Relaxed surfaces of TiO3F2H4 (P-1)

Miller indices refer to the conventional cell with roughly a = 5.4 Å, b = 3.8 Å, c = 19.8 Å, alpha = 93.9°, beta = 85.6°, gamma = 110.7°. A slab's termination, or an adsorbate's site, needn't be the most stable one. Unless it was free, the lattice is the bulk crystal's, which may come from another functional.

A (001) slab (8 F, 16 H, 12 O and 4 Ti atoms), relaxed in r2SCAN+rVV10 with the first 17 atoms held:
40
Lattice="3.7809 0 0 1.7463 5.1074 0 0 0 32.809" pbc="T T F"
H 1.81 4.279 11.543
O 2.458 4.583 12.216
H 2.958 3.784 12.482
F 3.743 2.609 13.406
H 1.931 5.086 13.625
O 3.776 0.271 14.567
Ti 3.692 2.121 15.182
O 1.816 2.501 15.356
O 3.689 3.906 16.064
Ti 1.815 4.278 16.215
O 3.728 1.059 16.836
O 1.799 4.048 18.096
Ti 3.712 0.829 18.717
O 1.838 1.201 18.868
O 3.711 2.607 19.576
Ti 1.835 2.986 19.75
O 1.751 4.836 20.365
F 3.581 3.234 7.551
H 2.828 4.387 7.863
F 0.553 0.035 8.209
H 3.479 2.686 8.364
H 5.23 4.743 9.304
F 3.28 2.091 9.61
F 4.704 4.456 10.078
H 2.214 1.805 10.408
H 4.354 1.912 10.438
O 1.4 1.738 11.045
H 1.316 0.832 11.446
H 5.226 5.074 21.29
F 1.783 2.502 21.523
H 2.247 1.089 22.409
O 2.744 0.292 22.674
H 3.836 3.902 23.255
H 3.299 0.569 23.438
O 3.752 3.063 23.78
H 2.916 3.146 24.421
H 4.566 3.077 24.422
F 0.408 0.603 24.868
F 1.883 3.369 25.234
H 2.029 4.79 25.182

A (001) slab (8 F, 16 H, 12 O and 4 Ti atoms), relaxed in r2SCAN+rVV10:
40
Lattice="3.7809 0 0 1.7463 5.1074 0 0 0 33.1672" pbc="T T F"
F 1.822 3.184 7.587
H 2.63 1.966 7.761
F 3.058 1.154 8.092
H 1.281 3.328 8.4
H 2.25 1.021 9.419
F 4.44 3.331 9.682
H 1.181 2.084 10.063
O 1.761 1.242 10.263
H 1.219 0.443 10.625
H 1.56 4.048 10.668
O 2.225 4.458 11.298
H 2.832 3.732 11.55
F 3.739 2.622 12.523
H 1.811 5.044 12.745
O 3.757 0.266 13.683
Ti 3.686 2.121 14.292
O 1.81 2.5 14.467
O 3.682 3.897 15.189
Ti 1.803 4.274 15.337
O 3.737 1.057 15.949
O 1.791 4.051 17.218
Ti 3.724 0.833 17.831
O 1.845 1.21 17.978
O 3.717 2.607 18.701
Ti 1.841 2.986 18.876
O 1.771 4.841 19.484
H 3.716 0.063 20.422
F 1.788 2.485 20.645
H 2.695 1.376 21.617
O 3.302 0.649 21.869
H 3.967 1.059 22.499
H 4.309 4.664 22.542
O 3.766 3.865 22.904
H 4.346 3.023 23.104
F 1.087 1.777 23.485
H 3.277 4.086 23.748
H 4.246 1.78 24.768
F 2.47 3.953 25.075
H 2.897 3.141 25.406
F 3.705 1.923 25.58

A (101) slab (24 F, 48 H, 36 O and 12 Ti atoms), relaxed in r2SCAN+rVV10:
120
Lattice="3.7809 0 0 0.9683 19.6913 0 0 0 29.6889" pbc="T T F"
O 2.886 16.314 7.347
O 2.281 11.819 7.463
H 1.458 11.23 7.621
H 3.082 11.189 7.58
H 2.921 15.377 7.617
F 4.168 10.302 7.699
F 1.91 2.763 8.131
H 2.339 12.581 8.122
O 2.877 19.317 8.075
H 0.615 9.165 8.342
Ti 2.881 17.545 8.626
F 0.877 8.319 8.826
Ti 1.906 1.165 8.961
H 3.749 7.247 9.045
O 2.743 13.896 8.958
O 0.989 17.5 9.074
F 3.241 6.436 9.261
O 3.796 1.268 9.387
H 1.573 4.202 9.499
H 3.463 13.508 9.489
H 2.098 14.189 9.627
H 0.477 5.255 9.77
F 0.779 12.11 9.931
O 1.11 4.652 10.224
H 4.102 11.322 10.256
O 2.879 16.959 10.508
F 3.184 10.255 10.724
F 1.017 15.042 10.793
O 1.903 0.948 10.893
Ti 0.99 16.87 10.909
H 3.5 9.386 11.084
H 1.856 5.958 11.204
Ti 3.802 0.928 11.311
H 0.389 3.565 11.318
F 3.802 8.137 11.611
O 0.989 18.758 11.569
H 2.758 7.274 11.737
H 1.112 7.296 11.787
O 3.812 2.834 11.885
O 1.924 6.662 11.894
H 3.82 12.382 12.448
O 3.042 13.047 12.384
H 2.207 12.47 12.579
F 1.157 11.581 12.774
O 0.93 16.755 12.864
H 3.228 13.689 13.13
H 1.579 10.407 13.241
O 3.698 0.835 13.275
H 4.54 15.919 13.395
Ti 4.664 18.627 13.516
F 1.987 9.558 13.592
Ti 3.713 2.728 13.846
F 3.769 4.564 13.876
O 2.782 18.575 13.919
H 1.119 8.568 14.112
O 1.835 2.657 14.236
O 4.046 14.666 14.195
F 0.647 7.795 14.487
H 0.924 14.092 14.648
H 2.981 5.766 14.784
H 3.515 15.079 14.905
H 1.79 6.753 15.04
F 2.067 13.051 15.202
O 2.45 6.18 15.494
O 4.66 18.189 15.453
H 1.595 12.278 15.577
O 3.714 2.271 15.77
F 2.727 16.282 15.813
Ti 2.782 18.118 15.842
F 0.728 11.288 16.097
Ti 1.831 2.219 16.173
H 1.955 4.927 16.293
O 1.83 0.319 16.414
H 1.136 10.439 16.448
H 3.268 7.157 16.559
O 1.785 4.091 16.824
F 1.558 9.265 16.915
H 0.508 8.375 17.11
H 2.675 8.464 17.241
O 3.453 7.799 17.305
O 0.791 14.183 17.795
O 2.684 18.012 17.804
H 1.602 13.55 17.902
H 3.738 13.571 17.951
O 1.726 2.088 18.119
F 2.694 12.708 18.078
Ti 1.725 0.227 18.377
H 2.326 17.281 18.371
H 0.858 14.887 18.485
H 2.996 11.459 18.605
O 3.624 0.206 18.796
Ti 1.724 3.976 18.78
F 1.697 5.804 18.895
F 3.312 10.591 18.965
O 3.616 3.887 19.181
H 2.393 9.524 19.433
O 1.604 16.194 19.465
F 1.936 8.736 19.758
H 2.237 15.591 19.919
H 0.616 6.657 20.062
H 3.033 7.337 20.2
H 1.141 16.644 20.19
O 2.699 19.578 20.302
F 3.255 14.41 20.428
O 1.726 3.345 20.615
H 2.747 13.599 20.644
O 3.752 6.95 20.731
Ti 4.59 19.681 20.727
F 1.837 12.527 20.863
Ti 3.614 3.301 21.063
H 2.1 11.68 21.347
O 3.619 1.528 21.613
H 4.157 8.264 21.567
F 4.585 18.083 21.558
F 2.328 10.544 21.99
H 3.575 5.469 22.072
H 1.256 9.616 22.068
H 3.414 9.657 22.109
O 4.215 9.027 22.226
O 3.61 4.532 22.342

A (001) slab (16 F, 32 H, 24 O and 8 Ti atoms), relaxed in r2SCAN+rVV10 with the first 42 atoms held:
80
Lattice="3.7809 0 0 1.7463 5.1074 0 0 0 52.3489" pbc="T T F"
O 3.728 1.059 15.954
O 1.799 4.048 17.214
Ti 3.712 0.829 17.834
O 1.838 1.201 17.986
O 3.711 2.607 18.694
Ti 1.835 2.986 18.868
O 1.751 4.836 19.483
H 3.596 0.022 20.424
F 1.784 2.498 20.643
H 2.569 1.324 21.567
O 3.07 0.524 21.833
H 3.717 0.828 22.507
H 3.918 4.42 22.567
O 3.708 3.572 23.059
F 1.113 1.069 23.699
H 4.486 3.506 23.727
H 2.875 3.685 23.668
H 0.662 1.253 24.547
F 1.821 3.699 24.577
F 3.61 1.592 25.649
H 2.264 3.96 25.817
H 4.041 1.804 26.532
F 2.695 4.171 26.699
F 4.484 2.065 27.772
H 1.862 4.511 27.802
H 1.82 2.258 28.621
F 5.192 4.695 28.65
H 3.431 2.078 28.681
O 2.598 2.191 29.29
H 2.387 1.344 29.782
H 2.588 4.935 29.842
O 1.489 0.132 30.515
H 3.736 4.44 30.782
F 4.521 3.265 31.706
H 0.963 0.634 31.925
O 0.773 0.928 32.866
Ti 4.47 2.778 33.481
O 2.594 3.157 33.655
O 4.467 4.562 34.363
Ti 2.593 4.935 34.514
O 0.725 1.716 35.135
O 2.577 4.704 36.395
F 1.848 3.211 7.596
H 2.659 1.995 7.769
F 3.089 1.183 8.098
H 1.306 3.351 8.409
H 2.275 1.045 9.424
F 4.465 3.352 9.69
H 1.204 2.105 10.068
O 1.786 1.264 10.267
H 1.247 0.462 10.63
H 1.589 4.069 10.675
O 2.257 4.476 11.303
H 2.862 3.747 11.553
F 3.745 2.626 12.527
H 1.834 5.054 12.745
O 3.766 0.272 13.683
Ti 3.689 2.125 14.296
O 1.812 2.502 14.471
O 3.685 3.904 15.185
Ti 1.807 4.279 15.334
Ti 0.717 1.485 37.015
O 2.62 1.86 37.163
O 4.493 3.261 37.878
Ti 2.617 3.639 38.053
O 0.793 0.385 38.665
H 0.691 0.71 39.604
F 2.56 3.137 39.822
H 3.444 2.016 40.796
O 4.048 1.287 41.046
H 3.312 0.194 41.719
H 0.935 1.695 41.674
O 4.519 4.5 42.082
H 1.321 3.658 42.281
F 1.841 2.412 42.659
H 4.03 4.719 42.925
H 1.219 2.413 43.94
F 3.217 4.58 44.251
H 3.646 3.769 44.58
F 4.458 2.552 44.752
